Relaxed crystal structures

GdZrCu4Si4 (P4/mmm), relaxed in r2SCAN:
{"group": "P4/mmm", "cell": {"a": 3.88, "c": 9.95}, "sites": [["Gd", "1a", 0, 0, 0], ["Zr", "1d", 0.5, 0.5, 0.5], ["Cu", "4i", 0, 0.5, 0.2544], ["Si", "2g", 0, 0, 0.3849], ["Si", "2h", 0.5, 0.5, 0.1188]]}
